Relaxed point defects in SrLaGaO4 (P212121)

Each is one defect in a periodic cell, named by the atoms that it adds and removes. Nearby atoms may have rearranged, and its site needn't be the most stable one. Unless it was free, the lattice is the bulk crystal's, which may come from another functional.

O in place of one Sr atom (Ga16La16O65Sr15, charge -3, atomic moments summing to 0.9 μB), loosely relaxed in r2SCAN:
112
Lattice="0 7.1571 -9.888 0 7.1571 9.888 11.7372 7.1571 0" pbc="T T T"
Ga 11.626 14.581 -8.99
O 1.48 6.925 -8.245
O 10.116 13.95 -8.133
La 2.971 8.908 -7.909
O 7.218 10.542 -7.119
O 4.382 10.686 -6.881
La 8.642 12.619 -6.923
Ga 5.911 10.968 -5.874
O 3.178 7.904 -5.697
O 8.601 15.233 -5.564
O 6.546 12.623 -5.341
O 1.086 5.131 -5.138
O 3.612 12.41 -4.59
O 9.59 12.516 -4.633
O 5.83 9.904 -4.377
Sr 3.153 9.96 -4.16
O 11.532 17.321 -4.185
Ga 3.053 6.856 -4.109
Sr 9.049 10.201 -4.147
Ga 8.928 14.155 -4.091
O 1.59 7.757 -3.265
O 4.512 7.598 -3.146
O 7.348 14.328 -3.1
La 0.053 5.456 -2.981
La 5.741 12.46 -3.011
O 7.385 7.089 -2.89
O 4.309 14.491 -2.826
O 10.152 14.627 -2.774
O 2.425 5.715 -2.674
O 1.425 3.579 -2.135
O 7.427 11 -2.127
La 0.047 1.702 -1.978
La 6.031 8.902 -2.004
La 0.057 9.014 -2.029
O 4.345 10.704 -1.969
La 5.928 16.019 -2.021
O 10.276 10.831 -1.924
O 1.472 11.187 -1.91
O 10.147 18.031 -1.879
Ga 2.803 3.303 -0.912
Ga 2.86 10.49 -0.886
Ga 8.764 10.529 -0.901
Sr 8.639 13.741 -0.879
Ga 8.645 17.651 -0.891
Sr 2.613 13.647 -0.81
Sr 8.842 6.605 -0.748
O 11.617 20.724 -0.691
O 5.681 6.273 -0.588
O 0.124 6.366 -0.632
Sr 2.907 6.673 -0.576
O 6.036 13.437 -0.641
O 7.98 16.01 -0.356
O 2.174 1.658 -0.335
O 2.079 8.925 -0.322
O 8.088 8.896 -0.345
O 5.06 9.013 0.299
O 5.079 16.159 0.348
O 10.894 16.226 0.333
O 10.997 9.095 0.417
O 2.915 4.413 0.57
O 3.111 11.554 0.602
O 8.886 11.64 0.576
O 8.759 18.733 0.599
Sr 11.478 18.539 0.742
Sr 5.653 4.126 0.799
Sr 5.657 11.331 0.823
Sr 11.578 11.383 0.801
Ga 5.809 14.538 0.836
Ga 11.663 14.627 0.846
Ga 5.738 7.398 0.888
O 1.415 7.14 1.9
O 7.237 7.192 1.907
O 7.28 14.326 1.933
La 3.001 9.019 1.998
La 8.937 9.019 2.018
O 4.501 13.895 1.972
La 8.853 16.181 1.983
O 4.391 6.883 2.074
O 10.328 14.09 2.053
O 1.281 10.452 2.699
O 1.396 3.294 2.837
O 7.21 10.527 2.831
La 2.784 12.579 2.921
La 8.67 12.608 2.938
La 2.772 5.375 3
O 4.407 10.653 3.03
O 10.267 10.773 3.013
O 10.241 17.936 3.037
Ga 0.057 3.73 4.046
Ga 0.061 10.93 4.032
Sr 0.083 7.687 4.114
Sr 6.004 7.801 4.133
Ga 5.873 11.058 4.093
Sr 5.795 14.762 4.183
O 8.663 15.226 4.347
O 2.852 8.08 4.38
O 0.743 5.432 4.483
O 6.798 12.572 4.666
O 4.05 12.512 5.05
O 9.588 12.534 5.236
O 5.811 9.892 5.541
O 11.579 16.926 5.453
Sr 8.866 10.271 5.706
Sr 2.948 10.37 5.72
Ga 2.977 6.925 5.827
Ga 8.782 14.094 5.811
O 1.444 7.16 6.821
La 11.586 12.481 6.831
La 5.689 12.505 6.976
O 10.136 14.647 6.966
O 7.319 10.97 7.784
O 4.318 10.677 7.941

O in place of one La atom (Ga16La15O65Sr16, charge +1, atomic moments summing to 1.7 μB), loosely relaxed in r2SCAN:
112
Lattice="0 7.1571 -9.888 0 7.1571 9.888 11.7372 7.1571 0" pbc="T T T"
Ga 11.669 14.521 -8.98
O 1.464 7.204 -7.957
La 3.062 9.053 -7.918
O 10.331 14.077 -7.765
La 8.761 12.523 -7.079
O 4.552 10.842 -6.905
O 7.392 10.435 -6.73
Sr 0.092 7.806 -5.797
Ga 5.955 11.07 -5.73
O 2.631 8.126 -5.367
O 8.797 15.129 -5.432
O 0.713 5.499 -5.287
O 6.758 12.76 -5.142
O 3.767 12.428 -4.634
O 9.556 12.394 -4.507
O 0.074 10.137 -4.364
O 5.869 9.945 -4.279
Ga 8.334 13.737 -4.324
Ga 3.065 6.953 -4.07
Sr 8.856 10.067 -4.147
Sr 2.812 10.264 -4.003
Sr 9.279 17.119 -3.922
O 7.355 7.189 -3.095
O 11.138 14.888 -3.149
La 11.508 12.233 -2.984
O 4.35 14.579 -2.901
O 4.266 7.428 -2.782
La 5.692 12.455 -2.811
O 7.552 14.274 -2.783
O 1.507 7.018 -2.717
O 0.604 8.119 -2.719
O 1.514 3.75 -2.196
La 0.088 1.632 -1.984
La 5.989 8.892 -1.996
O 7.371 11.014 -1.994
O 1.765 11.499 -1.958
La 5.984 16.044 -1.962
O 10.173 10.573 -1.943
O 4.405 10.695 -1.908
O 10.266 18.065 -1.624
Ga 2.841 3.378 -0.93
Sr 8.727 6.572 -0.857
Ga 8.708 10.409 -0.846
Ga 2.926 10.586 -0.841
Sr 2.725 13.738 -0.836
Ga 8.653 17.675 -0.836
O 11.276 13.222 -0.684
O 5.929 6.335 -0.644
Sr 3.056 6.797 -0.576
O 0.075 13.485 -0.602
Sr 8.612 13.655 -0.6
O 5.773 13.419 -0.524
O 2.139 1.771 -0.318
O 7.956 8.798 -0.31
O 8.009 16.029 -0.305
O 2.104 9.089 -0.203
O 5.054 9 0.315
O 10.896 8.951 0.325
Sr 0.171 11.033 0.384
O 10.775 16.051 0.428
O 5.102 16.176 0.372
O 2.997 4.499 0.531
O 8.409 18.806 0.616
O 8.821 11.475 0.665
O 3.082 11.669 0.679
Ga 11.612 14.408 0.676
Sr 5.715 4.197 0.77
Sr 11.588 11.189 0.775
Sr 5.775 11.267 0.847
Ga 5.88 7.429 0.853
Ga 5.73 14.538 0.955
O 1.444 7.079 1.629
O 7.317 14.212 1.864
O 4.459 6.875 1.958
O 7.272 7.156 2.013
La 3.06 9.049 1.984
La 8.889 8.98 2.022
La 8.844 16.129 2.012
O 10.345 14.088 2.056
O 4.481 14.194 2.306
O 1.419 3.38 2.785
O 10.377 17.906 2.789
La 2.822 5.442 2.895
O 1.449 10.421 2.946
O 7.248 10.453 2.868
O 4.441 10.725 3.05
O 10.33 10.684 3
La 8.702 12.511 3.016
La 2.806 12.591 2.964
Ga 0.097 3.948 3.98
Sr 0.17 7.835 4.033
Ga 0.026 11.042 3.975
Sr 5.749 7.752 4.055
Ga 5.951 10.958 4.096
Sr 6.136 14.943 4.172
O 2.97 7.952 4.262
O 8.78 15.059 4.316
O 0.798 5.584 4.48
O 6.608 12.607 4.599
O 9.535 12.314 5.313
O 3.657 12.467 5.323
O 5.693 9.826 5.536
O 11.515 17.099 5.464
Sr 3.099 10.129 5.718
Ga 3.01 6.877 5.79
Ga 8.885 13.966 5.819
O 1.494 7.245 6.758
La 5.781 12.441 6.922
La 11.668 12.415 6.902
O 10.19 14.494 7.026
O 7.425 10.917 7.702
O 4.394 10.744 7.979

O in place of one La atom (Ga16La15O65Sr16, charge -1), loosely relaxed in r2SCAN:
112
Lattice="0 7.1571 -9.888 0 7.1571 9.888 11.7372 7.1571 0" pbc="T T T"
Ga 11.63 14.478 -8.968
O 1.474 7.157 -8.023
La 3.073 9 -7.925
O 10.354 14.112 -7.672
La 8.709 12.546 -7.003
O 7.312 10.355 -6.866
O 4.466 10.759 -6.945
Ga 5.903 10.96 -5.804
Sr 0.26 7.788 -5.619
O 2.879 8.04 -5.53
O 8.673 15.175 -5.548
O 0.765 5.438 -5.363
O 6.584 12.604 -5.322
O 9.504 12.345 -4.72
O 3.621 12.366 -4.583
O 0.083 10.077 -4.366
O 5.828 9.861 -4.32
Ga 3.051 6.894 -4.064
Sr 8.901 10.106 -4.124
Ga 8.78 13.953 -4.14
Sr 2.818 10.118 -3.97
Sr 9.332 17.007 -3.934
O 1.529 7.079 -3.091
O 7.26 14.306 -3.117
O 7.409 7.167 -3.03
La 5.699 12.425 -2.984
La 11.599 12.591 -2.992
O 10.08 14.486 -2.961
O 4.367 7.411 -2.847
O 4.257 14.526 -2.819
O 1.556 3.813 -2.246
La 0.084 1.782 -2.055
O 7.424 11.053 -2.108
La 6.002 8.883 -1.983
O 1.749 11.47 -1.966
La 5.917 16 -2.023
O 4.424 10.682 -1.891
O 10.242 10.756 -1.905
O 10.348 17.698 -1.478
O 11.188 16.527 -1.175
Ga 2.839 3.423 -0.952
Sr 2.594 6.806 -0.87
Ga 8.729 10.536 -0.875
Sr 8.679 13.733 -0.903
Sr 8.716 6.681 -0.777
Ga 2.93 10.588 -0.843
Sr 2.684 13.76 -0.815
Ga 8.521 17.618 -0.779
O 0.026 6.097 -0.571
O 6.017 6.317 -0.641
O 5.945 13.47 -0.604
O 11.721 20.49 -0.529
O 2.099 1.821 -0.346
O 7.992 8.929 -0.337
O 7.96 15.959 -0.3
O 2.137 9.098 -0.146
O 10.829 16.091 0.186
O 10.886 8.903 0.277
O 5.097 16.187 0.341
O 5.12 9.019 0.361
O 2.962 4.55 0.514
Sr 0.3 11.08 0.63
O 8.828 11.643 0.605
O 8.46 18.822 0.57
Sr 11.689 11.136 0.734
O 3.047 11.696 0.659
Sr 5.64 4.224 0.775
Sr 5.82 11.318 0.806
Ga 11.683 14.425 0.8
Ga 5.844 7.393 0.857
Ga 5.815 14.565 0.884
O 1.478 7.178 1.801
O 7.358 7.16 1.883
La 3.166 8.995 2.011
La 8.928 8.995 2.01
O 7.297 14.258 1.956
La 8.844 16.116 2.049
O 4.549 6.844 2.085
O 4.501 14.104 2.137
O 10.359 14.191 2.059
O 10.396 17.889 2.749
O 1.437 3.354 2.798
La 2.845 5.441 2.936
O 1.475 10.39 2.934
O 7.287 10.49 2.853
O 10.355 10.758 2.937
O 4.489 10.768 3.004
La 2.855 12.6 2.956
La 8.72 12.56 3
Ga 0.102 3.914 3.984
Sr 0.226 7.844 4.027
Ga 0.026 11.001 3.98
Sr 6.087 7.75 4.12
Ga 5.976 10.98 4.088
Sr 6.01 14.871 4.162
O 2.912 7.966 4.324
O 8.798 15.058 4.346
O 0.754 5.561 4.5
O 6.686 12.6 4.622
O 3.806 12.466 5.244
O 9.579 12.296 5.387
O 11.517 17.034 5.444
O 5.68 9.852 5.528
Sr 3.099 10.185 5.688
Ga 2.972 6.865 5.814
Ga 8.914 13.965 5.845
O 1.435 7.227 6.785
La 5.806 12.46 6.931
La 11.708 12.469 6.891
O 10.216 14.514 7.064
O 7.558 10.875 7.616
O 4.421 10.764 7.992

O in place of one La atom (Ga16La15O65Sr16, charge -3), loosely relaxed in r2SCAN:
112
Lattice="0 7.1571 -9.888 0 7.1571 9.888 11.7372 7.1571 0" pbc="T T T"
Sr 5.919 11.166 -9.137
Ga 11.671 14.575 -8.95
O 1.428 7.221 -7.889
La 3.041 9.019 -7.918
O 10.274 14.032 -7.848
O 4.474 10.784 -7.025
La 8.688 12.539 -6.958
O 7.258 10.42 -6.916
Ga 5.855 10.967 -5.814
Sr 0.307 7.842 -5.475
O 2.92 8.076 -5.476
O 8.634 15.189 -5.549
O 0.706 5.456 -5.37
O 6.566 12.599 -5.286
O 3.649 12.359 -4.631
O 9.479 12.375 -4.643
O 5.706 9.821 -4.368
O 0.093 10.117 -4.356
Ga 3.072 6.871 -4.059
Sr 8.952 10.086 -4.12
Ga 8.807 14.026 -4.111
Sr 2.857 10.159 -3.999
Sr 9.346 17.14 -3.89
O 1.51 7.041 -3.15
O 10.191 14.636 -3.069
O 7.379 7.095 -3.026
La 5.751 12.431 -2.957
La 11.558 12.569 -3.008
O 7.367 14.264 -2.962
O 4.307 14.53 -2.934
O 4.37 7.291 -2.793
O 1.525 3.866 -2.18
O 7.394 10.894 -2.176
La 0.068 1.76 -1.99
La 6 8.823 -1.986
O 1.818 11.539 -2.034
La 5.946 15.996 -2.016
O 4.473 10.686 -1.896
O 10.233 10.76 -1.921
O 10.167 18.319 -1.712
Ga 2.823 3.359 -0.935
Sr 2.461 6.555 -0.915
Ga 8.714 10.533 -0.904
Ga 2.958 10.71 -0.897
Sr 2.764 13.789 -0.868
Sr 8.718 6.505 -0.801
Sr 9.021 13.998 -0.825
Ga 8.729 17.559 -0.818
O 6.062 6.201 -0.582
O 5.666 13.384 -0.596
O 11.619 13.378 -0.618
O 0.1 13.535 -0.581
O 2.52 8.926 -0.46
O 2.108 1.749 -0.375
O 8.078 8.871 -0.348
O 7.754 16.047 -0.289
O 1.074 9.101 -0.127
O 5.165 8.977 0.325
O 4.978 16.113 0.315
O 10.381 16.104 0.269
O 10.974 9.052 0.382
O 2.832 4.497 0.518
O 8.779 11.694 0.53
Sr 11.525 18.302 0.469
O 2.993 11.606 0.687
Ga 11.646 14.733 0.683
O 8.596 18.708 0.652
Sr 5.826 11.274 0.803
Sr 11.597 11.359 0.794
Ga 5.826 7.33 0.862
Ga 5.733 14.508 0.871
O 1.46 7.14 1.721
O 7.319 7.138 1.928
O 7.232 14.227 1.918
La 3.081 8.996 1.964
La 8.933 8.969 1.986
O 4.51 6.924 2.109
O 10.41 14.078 2.06
La 8.832 16.094 2.051
O 4.435 14.083 2.164
O 1.425 3.357 2.837
O 7.271 10.483 2.797
La 2.839 5.444 2.869
La 2.784 12.56 2.947
O 10.347 17.857 2.879
O 4.465 10.711 2.97
O 10.333 10.752 2.963
La 8.717 12.569 2.957
O 1.483 10.327 3.061
Ga 0.088 3.955 3.995
Sr 0.214 7.829 3.991
Ga 0.023 10.982 4.026
Ga 5.956 10.958 4.039
Sr 6.011 7.738 4.102
Sr 5.951 14.838 4.14
O 2.919 7.956 4.267
O 8.711 15.089 4.352
O 0.792 5.589 4.484
O 6.652 12.575 4.596
O 3.749 12.423 5.208
O 9.587 12.363 5.282
O 5.682 9.853 5.501
O 11.531 17.029 5.498
Sr 3.066 10.128 5.67
Ga 2.968 6.851 5.761
Ga 8.886 13.98 5.829
O 1.482 7.301 6.769
La 5.805 12.379 6.925
La 11.671 12.488 6.913
O 10.183 14.566 7.035
O 7.426 10.847 7.733
O 4.363 10.718 7.962

O in place of one La atom (Ga16La15O65Sr16, charge -5), loosely relaxed in r2SCAN:
112
Lattice="0 7.1571 -9.888 0 7.1571 9.888 11.7372 7.1571 0" pbc="T T T"
Ga 11.637 14.613 -8.991
La 3.056 9.033 -7.988
O 1.387 7.229 -7.944
O 10.293 13.97 -7.892
O 7.223 10.516 -7.091
O 4.38 10.71 -6.865
La 8.647 12.605 -6.907
Ga 5.9 10.925 -5.865
O 8.633 15.004 -5.722
Sr 5.625 7.558 -5.634
Sr 0.253 7.848 -5.628
O 2.892 7.977 -5.631
O 0.862 5.471 -5.295
O 6.523 12.588 -5.336
O 3.579 12.421 -4.597
O 9.58 12.519 -4.649
O 5.881 9.856 -4.368
O 0.23 10.095 -4.39
Sr 8.887 10.301 -4.154
Sr 2.872 10.023 -4.061
Ga 8.883 14.171 -4.089
Ga 2.877 6.795 -4.015
O 1.307 7.619 -3.355
O 7.26 14.324 -3.176
O 4.3 7.631 -3.059
O 7.264 7.077 -3.041
La 5.665 12.464 -3.033
La 0.091 5.43 -2.875
O 2.598 5.354 -2.773
O 4.255 14.468 -2.814
O 10.127 14.48 -2.781
O 7.302 11.036 -2.065
La 0.006 1.705 -1.96
La 5.924 8.897 -2.029
O 4.31 10.733 -1.958
O 10.105 10.743 -2.021
O 1.511 11.251 -1.968
La 5.935 16.035 -2.018
Sr 11.666 16.179 -1.983
O 10.149 18.237 -1.709
O 1.003 3.769 -1.416
Ga 2.743 3.401 -0.912
Ga 2.816 10.543 -0.872
Ga 8.668 10.472 -0.913
Sr 2.621 13.677 -0.922
Sr 8.623 13.699 -0.903
Ga 8.619 17.682 -0.877
Sr 8.56 6.516 -0.827
Sr 2.797 6.68 -0.78
O 5.62 6.416 -0.66
O 0.076 6.408 -0.598
O 6.008 13.493 -0.621
O 0.073 13.566 -0.609
O 2.247 1.659 -0.355
O 7.979 8.843 -0.377
O 8.065 15.981 -0.427
O 2.112 8.958 -0.303
O 5.038 9.088 0.329
O 10.88 9.055 0.374
O 5.201 16.23 0.363
O 10.88 16.255 0.495
O 3.152 4.485 0.55
O 8.816 11.587 0.558
O 3.095 11.668 0.578
Sr 11.512 11.381 0.724
Sr 11.408 18.548 0.725
O 8.777 18.717 0.689
Sr 5.759 4.21 0.751
Sr 5.69 11.355 0.794
Ga 5.707 7.462 0.873
Ga 5.846 14.586 0.871
Ga 11.638 14.638 0.89
O 7.261 7.082 1.771
O 1.413 7.195 1.924
La 8.887 8.986 1.999
La 2.991 9.058 1.996
O 4.459 14.052 1.991
O 7.281 14.297 1.994
La 8.863 16.157 2.011
O 10.307 14.014 2.067
O 4.446 6.984 2.154
O 1.369 3.378 2.69
O 7.156 10.43 2.77
O 1.336 10.562 2.771
O 10.302 10.714 2.934
La 2.789 12.646 2.874
La 2.802 5.427 2.954
O 4.397 10.722 3.018
La 8.673 12.514 3.023
O 10.252 17.875 3.135
Ga 0.059 3.896 3.95
Ga 0.072 11.031 4.069
Ga 5.916 11.015 4.065
Sr 6.07 7.806 4.162
Sr 11.718 14.878 4.158
O 0.796 5.527 4.423
O 2.872 8.106 4.367
O 8.845 15.354 4.405
O 6.744 12.574 4.614
O 4.023 12.68 4.915
O 9.763 12.743 5.106
O 5.642 9.936 5.548
O 0.143 9.946 5.579
Sr 3.036 10.383 5.621
Ga 2.931 6.941 5.799
Ga 8.801 14.149 5.816
O 1.37 7.177 6.763
La 11.527 12.425 6.824
La 5.538 12.46 6.953
O 10.042 14.579 7.148
O 4.189 10.469 7.847
O 7.038 11.173 8.256

O in place of one La atom (Ga16La15O65Sr16, charge -2, atomic moments summing to 0.9 μB), loosely relaxed in r2SCAN:
112
Lattice="0 7.1571 -9.888 0 7.1571 9.888 11.7372 7.1571 0" pbc="T T T"
Ga 11.671 14.572 -8.978
O 10.184 13.898 -8.088
La 3.031 9.008 -7.903
O 1.374 7.228 -7.849
O 4.461 10.747 -6.968
La 8.651 12.538 -6.962
O 7.262 10.375 -6.879
Ga 5.86 10.951 -5.785
O 8.721 15.15 -5.594
O 2.922 8.077 -5.473
O 0.7 5.454 -5.38
Sr 0.324 7.85 -5.395
O 6.569 12.59 -5.292
O 9.485 12.348 -4.665
O 3.669 12.373 -4.619
O 0.087 10.132 -4.356
O 5.701 9.821 -4.333
Ga 3.077 6.875 -4.057
Sr 8.944 10.076 -4.106
Ga 8.836 14.005 -4.133
Sr 2.886 10.171 -4.01
Sr 9.357 17.129 -3.887
O 1.521 7.023 -3.133
O 10.227 14.601 -3.092
O 7.373 7.115 -3.038
La 11.586 12.532 -3.012
O 7.38 14.274 -3.011
La 5.757 12.436 -2.95
O 4.307 14.546 -2.917
O 4.349 7.296 -2.769
O 7.394 10.91 -2.169
O 1.546 3.86 -2.144
O 1.812 11.555 -2.063
La 0.072 1.758 -1.996
La 5.987 8.826 -1.991
La 5.962 15.989 -2.017
O 4.453 10.685 -1.879
O 10.236 10.77 -1.89
O 10.153 18.353 -1.686
Ga 2.861 3.327 -0.928
Sr 2.543 6.505 -0.912
Ga 8.706 10.549 -0.889
Ga 2.928 10.734 -0.904
Sr 2.762 13.79 -0.883
Sr 9.051 13.939 -0.885
Ga 8.659 17.639 -0.868
Sr 8.714 6.565 -0.752
O 6.051 6.233 -0.598
O 11.68 13.348 -0.594
O 5.686 13.384 -0.601
O 0.164 13.571 -0.63
O 2.305 8.956 -0.529
O 2.114 1.74 -0.348
O 8.019 8.911 -0.319
O 7.925 16.011 -0.339
O 1.068 9.211 0.17
O 10.553 16.07 0.187
O 5.066 8.965 0.315
O 5.05 16.135 0.317
O 10.944 9.034 0.37
O 2.96 4.461 0.529
O 8.772 11.72 0.537
Sr 11.435 18.454 0.5
O 2.959 11.59 0.694
O 8.517 18.692 0.651
Sr 5.781 4.095 0.785
Sr 5.827 11.251 0.781
Sr 11.621 11.294 0.779
Ga 11.661 14.617 0.76
Ga 5.805 7.348 0.855
Ga 5.733 14.499 0.872
O 1.484 7.106 1.743
O 7.285 7.163 1.936
O 7.237 14.269 1.919
La 3.091 8.985 1.998
La 8.932 8.96 1.996
La 8.824 16.116 2.036
O 4.502 6.885 2.095
O 4.413 14.081 2.14
O 10.377 14.13 2.077
O 1.415 3.363 2.814
O 7.273 10.473 2.791
O 10.357 17.856 2.841
La 2.845 5.427 2.898
O 10.33 10.76 2.947
O 4.465 10.707 2.959
La 2.774 12.553 2.951
La 8.703 12.565 2.956
O 1.5 10.295 3.124
Ga 0.081 3.955 3.983
Sr 0.227 7.847 4.047
Ga 0.01 10.982 4.023
Ga 5.957 10.953 4.03
Sr 6.005 7.725 4.106
Sr 5.97 14.858 4.123
O 2.967 7.951 4.259
O 8.715 15.094 4.341
O 0.792 5.586 4.477
O 6.646 12.58 4.571
O 3.754 12.429 5.207
O 9.578 12.362 5.283
O 5.684 9.842 5.486
O 11.513 17.057 5.517
Sr 3.083 10.127 5.674
Ga 2.987 6.862 5.765
Ga 8.883 13.985 5.824
O 1.474 7.335 6.717
La 5.802 12.395 6.902
La 11.665 12.501 6.896
O 10.175 14.582 7.031
O 7.404 10.834 7.68
O 4.384 10.712 7.951

O in place of one La atom (Ga16La15O65Sr16, charge -4, atomic moments summing to 0.9 μB), relaxed in r2SCAN:
112
Lattice="0 7.1571 -9.888 0 7.1571 9.888 11.7372 7.1571 0" pbc="T T T"
Ga 11.649 14.613 -8.997
La 3.059 9.032 -7.969
O 1.402 7.222 -7.947
O 10.329 14.002 -7.842
O 7.224 10.525 -7.082
La 8.663 12.621 -6.905
O 4.377 10.705 -6.822
Ga 5.906 10.943 -5.849
Sr 0.196 7.779 -5.678
O 8.63 15.007 -5.715
O 2.89 8.01 -5.619
O 0.835 5.465 -5.315
O 6.57 12.58 -5.291
O 3.632 12.458 -4.599
O 9.567 12.526 -4.618
O 5.965 9.847 -4.365
O 0.267 9.978 -4.393
Sr 8.718 10.331 -4.174
Ga 2.955 6.847 -4.101
Sr 2.859 10.12 -4.108
Ga 8.858 14.189 -4.078
O 1.359 7.504 -3.283
O 7.246 14.366 -3.151
O 7.291 7.101 -3.047
O 4.342 7.563 -3.049
La 5.66 12.497 -2.995
La 11.664 12.524 -2.885
O 2.355 5.517 -2.802
O 4.24 14.524 -2.811
O 10.117 14.492 -2.783
O 10.07 10.689 -2.086
La 0.008 1.702 -1.978
La 5.921 8.905 -2.021
O 4.304 10.719 -1.993
O 7.28 11.071 -2.014
O 1.527 11.241 -2.001
La 5.907 16.084 -2.039
Sr 11.668 16.165 -1.963
O 10.162 18.2 -1.704
O 1.016 3.779 -1.439
Ga 2.733 3.371 -0.876
Ga 2.823 10.535 -0.89
Ga 8.674 10.476 -0.909
Sr 2.623 13.675 -0.919
Sr 8.608 13.725 -0.877
Ga 8.624 17.681 -0.868
Sr 8.551 6.532 -0.81
O 5.681 6.421 -0.662
Sr 2.77 6.674 -0.742
O 0.015 6.388 -0.598
O 0.082 13.542 -0.597
O 5.982 13.505 -0.621
O 2.243 1.646 -0.35
O 7.967 8.858 -0.364
O 8.033 15.996 -0.403
O 2.108 8.954 -0.316
O 5.025 9.084 0.325
O 5.169 16.252 0.331
O 10.885 9.049 0.357
O 10.87 16.239 0.491
O 3.143 4.474 0.57
O 8.87 11.592 0.555
O 3.106 11.659 0.564
Sr 11.54 11.367 0.743
Sr 11.411 18.532 0.734
O 8.78 18.735 0.687
Sr 5.774 4.226 0.756
Sr 5.707 11.351 0.782
Ga 5.723 7.467 0.869
Ga 5.838 14.613 0.858
Ga 11.615 14.616 0.896
O 7.269 7.091 1.788
O 1.415 7.163 1.897
La 2.995 9.047 1.979
La 8.896 8.988 2.003
O 4.468 14.077 2.008
O 7.275 14.307 1.984
La 8.87 16.158 2.022
O 4.454 6.968 2.137
O 10.311 14.027 2.113
O 1.38 3.37 2.697
O 7.165 10.442 2.756
O 1.354 10.556 2.761
La 2.799 12.631 2.849
La 2.808 5.427 2.948
O 4.398 10.715 3.014
O 10.313 10.698 2.958
La 8.69 12.512 3.025
O 10.258 17.886 3.125
Ga 0.076 3.839 3.979
Ga 0.079 11.009 4.059
Ga 5.922 10.998 4.053
Sr 0.015 7.682 4.171
Sr 6.066 7.785 4.157
Sr 5.743 14.753 4.206
O 2.855 8.087 4.345
O 8.803 15.367 4.419
O 0.825 5.461 4.477
O 6.737 12.568 4.606
O 3.984 12.635 4.949
O 9.781 12.755 5.101
O 5.644 9.928 5.543
O 0.223 9.929 5.567
Sr 2.995 10.346 5.563
Ga 2.931 6.951 5.801
Ga 8.833 14.163 5.823
O 1.367 7.17 6.759
La 11.519 12.424 6.854
La 5.638 12.481 6.913
O 10.064 14.538 7.174
O 4.099 10.641 7.783
O 7.048 11.165 8.244

O in place of one Ga atom (Ga15La16O65Sr16, charge +1), loosely relaxed in r2SCAN:
112
Lattice="0 7.1571 -9.888 0 7.1571 9.888 11.7372 7.1571 0" pbc="T T T"
Ga 11.669 14.535 -9.043
O 1.386 7.145 -7.911
La 3.059 8.922 -7.853
O 10.308 13.949 -7.891
O 7.171 10.48 -7.135
La 8.655 12.539 -6.944
O 4.347 10.664 -6.785
Ga 5.91 10.982 -5.823
Sr 11.706 14.762 -5.822
O 2.921 8.075 -5.525
O 9.032 15.265 -5.532
O 0.792 5.409 -5.303
O 6.802 12.518 -5.275
O 11.731 17.214 -4.886
O 4.056 12.557 -4.702
O 9.65 12.514 -4.648
O 5.882 9.873 -4.33
Sr 3.093 10.303 -4.216
Sr 8.896 10.245 -4.14
Ga 8.914 14.124 -4.08
Ga 3.002 6.961 -4.047
O 1.46 7.21 -3.059
O 7.349 7.159 -3.053
O 7.362 14.38 -3.114
La 5.781 12.486 -2.954
La 11.641 12.475 -2.991
O 4.291 14.561 -2.877
O 4.317 7.401 -2.791
O 10.209 14.532 -2.791
O 1.504 10.863 -2.232
O 10.237 17.792 -2.115
La 0.082 1.73 -1.978
O 1.508 3.871 -2.003
La 5.977 8.903 -1.983
O 7.413 11.049 -1.985
La 5.951 16.022 -1.985
O 4.348 10.77 -1.942
O 10.233 10.804 -1.883
La 0.092 8.807 -1.844
Ga 8.769 17.6 -0.968
Sr 8.658 6.536 -0.857
Ga 2.822 10.478 -0.938
Sr 8.616 13.689 -0.852
Ga 2.827 3.304 -0.818
Sr 2.769 6.554 -0.798
Ga 8.753 10.461 -0.831
Sr 2.805 13.79 -0.83
O 5.992 6.283 -0.575
O 0.108 6.358 -0.563
O 0.111 13.414 -0.622
O 5.951 13.48 -0.601
O 8.035 15.994 -0.391
O 8.027 8.832 -0.334
O 2.161 8.853 -0.333
O 2.099 1.71 -0.239
O 5.106 9.022 0.347
O 10.922 8.995 0.357
O 5.038 16.157 0.37
O 10.974 16.197 0.392
O 2.954 11.588 0.547
O 8.948 18.686 0.527
O 2.845 4.37 0.708
Sr 11.608 11.311 0.672
O 8.966 11.538 0.682
Sr 5.639 4.148 0.804
Sr 5.643 11.328 0.767
Ga 5.814 7.404 0.889
Ga 5.79 14.556 0.897
Sr 11.563 18.515 0.868
Ga 11.671 14.569 0.952
O 7.29 14.283 1.936
O 4.443 6.828 2.013
O 1.419 7.176 2.011
O 7.262 7.177 2.019
La 8.872 8.92 1.981
La 3.051 9.011 1.987
La 8.884 16.176 1.958
O 4.435 14.039 2.079
O 10.341 14.068 2.143
O 1.381 10.453 2.849
O 7.379 10.481 2.937
La 8.688 12.624 2.946
O 1.114 3.382 2.953
La 2.825 5.465 2.984
O 4.47 10.761 2.98
La 2.801 12.545 2.996
O 10.509 10.62 3.058
O 10.259 17.853 3.07
O 11.718 10.877 3.867
Ga 0.058 10.947 4.067
Ga 5.951 10.948 4.054
Sr 0.144 7.708 4.191
Sr 6.036 14.882 4.193
Sr 5.732 7.561 4.259
O 3.045 8.062 4.343
O 8.681 15.239 4.353
O 6.684 12.556 4.639
O 1.385 5.69 4.92
O 9.685 12.542 5.183
O 3.686 12.467 5.311
O 5.789 9.855 5.544
O 11.678 17.026 5.563
Sr 8.756 10.292 5.663
Ga 2.885 6.817 5.766
Sr 3.089 10.11 5.809
Ga 8.875 14.108 5.806
La 11.689 12.489 6.845
La 5.728 12.475 6.947
O 1.53 7.328 6.969
O 10.196 14.549 7.041
O 7.405 11.002 7.767
O 4.355 10.769 8.077
